Relaxed structures: Cmcm SnSe(010) on P42/mnm SnO2(100)

5 cells of SnSe(010) on 6 of SnO2(100), with [201] along [010]; the film is strained by +1.6% and +0.0% in the plane and −0.1% along its normal. The learned potential PET-MAD placed the film on the substrate, for up to three pairs of terminations. DFT then relaxed up to 6 Å on each side of the interface, with the rest of the substrate held and the rest of the film rigid, and the same atoms of each slab alone.

The interface (96 O, 40 Se and 88 Sn atoms), relaxed in r2SCAN+rVV10:
224
Lattice="0 9.5039 0 -9.6145 0 0 0 0 56" pbc="T T F"
O -6.41 1.725 7.016
O -3.206 1.725 7.016
O -0.001 1.725 7.016
O -6.41 6.477 7.016
O -3.206 6.477 7.016
O -0.001 6.477 7.016
Sn -8.013 2.321 8.05
Sn -4.808 2.321 8.05
Sn -1.603 2.321 8.05
Sn -8.013 7.073 8.05
Sn -4.808 7.073 8.05
Sn -1.603 7.073 8.05
O -6.41 3.425 8.909
O -3.205 3.425 8.909
O 0 3.425 8.909
O -6.41 8.177 8.909
O -3.205 8.177 8.909
O 0 8.177 8.909
O -8.013 0.973 9.567
O -4.809 0.973 9.567
O -1.604 0.973 9.567
O -8.013 5.725 9.567
O -4.809 5.725 9.567
O -1.604 5.725 9.567
Sn -6.411 0.005 10.452
Sn -3.206 0.005 10.452
Sn -0.001 0.005 10.452
Sn -6.411 4.757 10.452
Sn -3.206 4.757 10.452
Sn -0.001 4.757 10.452
O -8.013 3.822 11.36
O -4.809 3.822 11.36
O -1.604 3.822 11.36
O -8.013 8.574 11.36
O -4.809 8.574 11.36
O -1.604 8.574 11.36
O -6.41 1.451 11.911
O -3.205 1.451 11.911
O 0 1.451 11.911
O -6.41 6.203 11.911
O -3.205 6.203 11.911
O 0 6.203 11.911
Sn -8.012 2.376 12.824
Sn -4.807 2.376 12.824
Sn -1.602 2.376 12.824
Sn -8.012 7.128 12.824
Sn -4.807 7.128 12.824
Sn -1.602 7.128 12.824
O -6.41 3.3 13.748
O -3.205 3.3 13.748
O 0 3.3 13.748
O -6.41 8.052 13.748
O -3.205 8.052 13.748
O 0 8.052 13.748
O -8.012 0.923 14.276
O -4.807 0.923 14.276
O -1.602 0.923 14.276
O -8.012 5.676 14.276
O -4.807 5.676 14.276
O -1.602 5.676 14.276
Sn -6.41 0 15.2
Sn -3.205 0 15.2
Sn 0 0 15.2
Sn -6.41 4.752 15.2
Sn -3.205 4.752 15.2
Sn 0 4.752 15.2
O -8.012 3.828 16.123
O -4.807 3.828 16.123
O -1.602 3.828 16.123
O -8.012 8.58 16.123
O -4.807 8.58 16.123
O -1.602 8.58 16.123
O -6.41 1.452 16.652
O -3.205 1.452 16.652
O 0 1.452 16.652
O -6.41 6.204 16.652
O -3.205 6.204 16.652
O 0 6.204 16.652
Sn -8.012 2.376 17.576
Sn -4.807 2.376 17.576
Sn -1.602 2.376 17.576
Sn -8.012 7.128 17.576
Sn -4.807 7.128 17.576
Sn -1.602 7.128 17.576
O -6.41 3.3 18.499
O -3.205 3.3 18.499
O 0 3.3 18.499
O -6.41 8.052 18.499
O -3.205 8.052 18.499
O 0 8.052 18.499
O -8.012 0.923 19.028
O -4.807 0.923 19.028
O -1.602 0.923 19.028
O -8.012 5.676 19.028
O -4.807 5.676 19.028
O -1.602 5.676 19.028
Sn -6.41 0 19.952
Sn -3.205 0 19.952
Sn 0 0 19.952
Sn -6.41 4.752 19.952
Sn -3.205 4.752 19.952
Sn 0 4.752 19.952
O -8.012 3.825 20.868
O -4.807 3.827 20.866
O -1.605 3.825 20.868
O -8.013 8.573 20.871
O -4.805 8.573 20.868
O -1.602 8.576 20.868
O -6.41 1.436 21.432
O -3.209 1.435 21.431
O 0 1.438 21.424
O -9.612 6.186 21.432
O -6.412 6.18 21.433
O -3.203 6.182 21.43
Sn -8.015 2.386 22.322
Sn -4.81 2.388 22.317
Sn -1.605 2.379 22.318
Sn -8.012 7.129 22.328
Sn -4.806 7.123 22.316
Sn -1.598 7.132 22.315
O -3.21 3.347 23.226
O -6.407 3.352 23.22
O -0.011 3.351 23.212
O -6.402 8.099 23.199
O -3.199 8.092 23.215
O -0.002 8.095 23.233
O -1.592 1.04 23.869
O -8.003 1.065 23.881
O -4.802 1.086 23.9
O -8.025 5.822 23.911
O -4.82 5.798 23.885
O -1.605 5.827 23.89
Sn -6.437 4.697 24.727
Sn -3.217 4.727 24.701
Sn -0.021 4.691 24.723
Sn -9.588 9.459 24.72
Sn -6.39 9.45 24.689
Sn -3.198 9.46 24.687
O -8.037 3.965 25.699
O -1.647 4.059 25.743
O -4.787 8.747 25.689
O -7.972 8.796 25.734
O -4.815 4.106 25.817
O -1.598 8.917 25.828
Sn -4.275 3.532 28.212
Sn -6.207 7.451 28.163
Sn -8.027 1.661 28.262
Sn -0.403 5.331 28.258
Se -3.112 6.197 28.334
Sn -2.174 9.134 28.366
Se -5.079 0.496 28.52
Se -1.178 2.392 28.474
Se -6.944 4.28 28.591
Se -8.978 8.127 28.592
Se -6.014 7.136 30.894
Se -7.949 1.436 30.992
Se -0.26 5.216 30.975
Se -4.08 3.346 31.078
Sn -3.307 6.348 31.08
Sn -5.216 0.706 31.205
Sn -1.364 2.54 31.172
Se -2.178 9.017 31.168
Sn -7.083 4.488 31.253
Sn -9.057 8.28 31.272
Sn -3.115 1.373 34.18
Sn -8.883 3.273 34.18
Sn -5.037 5.174 34.18
Sn -1.192 7.075 34.18
Sn -6.96 8.976 34.18
Se -0.227 0.422 34.408
Se -5.996 2.323 34.408
Se -2.15 4.223 34.408
Se -7.919 6.124 34.408
Se -4.073 8.025 34.408
Se -3.112 1.374 36.877
Se -8.881 3.275 36.877
Se -5.035 5.175 36.877
Se -1.189 7.076 36.877
Se -6.958 8.977 36.877
Sn -0.228 0.423 37.107
Sn -5.996 2.323 37.107
Sn -2.15 4.224 37.107
Sn -7.919 6.125 37.107
Sn -4.073 8.026 37.107
Sn -7.922 1.373 40.044
Sn -4.076 3.273 40.044
Sn -0.23 5.174 40.044
Sn -5.999 7.075 40.044
Sn -2.153 8.976 40.044
Se -5.035 0.422 40.272
Se -1.189 2.323 40.272
Se -6.957 4.223 40.272
Se -3.112 6.124 40.272
Se -8.88 8.025 40.272
Se -7.919 1.374 42.741
Se -4.074 3.275 42.741
Se -0.228 5.175 42.741
Se -5.996 7.076 42.741
Se -2.151 8.977 42.741
Sn -5.035 0.423 42.971
Sn -1.189 2.323 42.971
Sn -6.958 4.224 42.971
Sn -3.112 6.125 42.971
Sn -8.88 8.026 42.971
Sn -3.342 1.381 45.946
Sn -9.111 3.282 45.946
Sn -5.265 5.183 45.946
Sn -1.419 7.084 45.946
Sn -7.188 8.985 45.946
Se -0.188 0.5 46.182
Se -5.956 2.401 46.182
Se -2.111 4.302 46.182
Se -7.879 6.202 46.182
Se -4.033 8.103 46.182
Se -3.06 1.434 48.642
Se -8.829 3.334 48.642
Se -4.983 5.235 48.642
Se -1.137 7.136 48.642
Se -6.906 9.037 48.642
Sn -0.413 0.396 48.877
Sn -6.182 2.296 48.877
Sn -2.336 4.197 48.877
Sn -8.104 6.098 48.877
Sn -4.259 7.999 48.877

The strained slab of Cmcm SnSe(010) alone (40 Se and 40 Sn atoms), relaxed in r2SCAN+rVV10:
80
Lattice="0 9.5039 0 -9.6145 0 0 0 0 34.56" pbc="T T F"
Sn -8.202 1.419 7.003
Sn -4.357 3.319 7.004
Sn -0.511 5.22 7.003
Sn -6.28 7.122 7.003
Sn -2.434 9.022 7.003
Se -5.166 0.275 7.226
Se -1.32 2.175 7.226
Se -7.089 4.077 7.226
Se -3.244 5.977 7.226
Se -9.012 7.878 7.226
Se -8.056 1.227 9.696
Se -4.21 3.128 9.696
Se -0.365 5.029 9.696
Se -6.133 6.93 9.696
Se -2.287 8.83 9.695
Sn -5.319 0.492 9.93
Sn -1.474 2.392 9.93
Sn -7.243 4.294 9.93
Sn -3.397 6.194 9.93
Sn -9.165 8.095 9.93
Sn -3.313 1.04 12.887
Sn -9.082 2.941 12.887
Sn -5.236 4.842 12.887
Sn -1.39 6.742 12.887
Sn -7.159 8.643 12.887
Se -0.426 0.09 13.115
Se -6.194 1.99 13.115
Se -2.348 3.891 13.115
Se -8.117 5.792 13.115
Se -4.271 7.693 13.115
Se -3.31 1.041 15.584
Se -9.079 2.942 15.584
Se -5.233 4.843 15.584
Se -1.387 6.744 15.584
Se -7.156 8.645 15.584
Sn -0.426 0.09 15.813
Sn -6.194 1.991 15.813
Sn -2.349 3.892 15.813
Sn -8.117 5.793 15.813
Sn -4.272 7.693 15.813
Sn -8.12 1.04 18.751
Sn -4.274 2.941 18.751
Sn -0.429 4.842 18.751
Sn -6.197 6.742 18.751
Sn -2.352 8.643 18.751
Se -5.233 0.09 18.979
Se -1.387 1.99 18.979
Se -7.156 3.891 18.979
Se -3.31 5.792 18.979
Se -9.079 7.693 18.979
Se -8.118 1.041 21.448
Se -4.272 2.942 21.448
Se -0.426 4.843 21.448
Se -6.195 6.744 21.448
Se -2.349 8.645 21.448
Sn -5.233 0.09 21.677
Sn -1.387 1.991 21.677
Sn -7.156 3.892 21.677
Sn -3.31 5.793 21.677
Sn -9.079 7.693 21.677
Sn -3.54 1.049 24.653
Sn -9.309 2.95 24.653
Sn -5.463 4.851 24.653
Sn -1.617 6.751 24.653
Sn -7.386 8.652 24.653
Se -0.386 0.168 24.889
Se -6.155 2.068 24.889
Se -2.309 3.969 24.889
Se -8.078 5.87 24.889
Se -4.232 7.771 24.889
Se -3.258 1.101 27.349
Se -9.027 3.002 27.349
Se -5.181 4.903 27.349
Se -1.336 6.804 27.349
Se -7.104 8.704 27.349
Sn -0.611 0.063 27.584
Sn -6.38 1.964 27.584
Sn -2.534 3.865 27.584
Sn -8.303 5.766 27.584
Sn -4.457 7.666 27.584
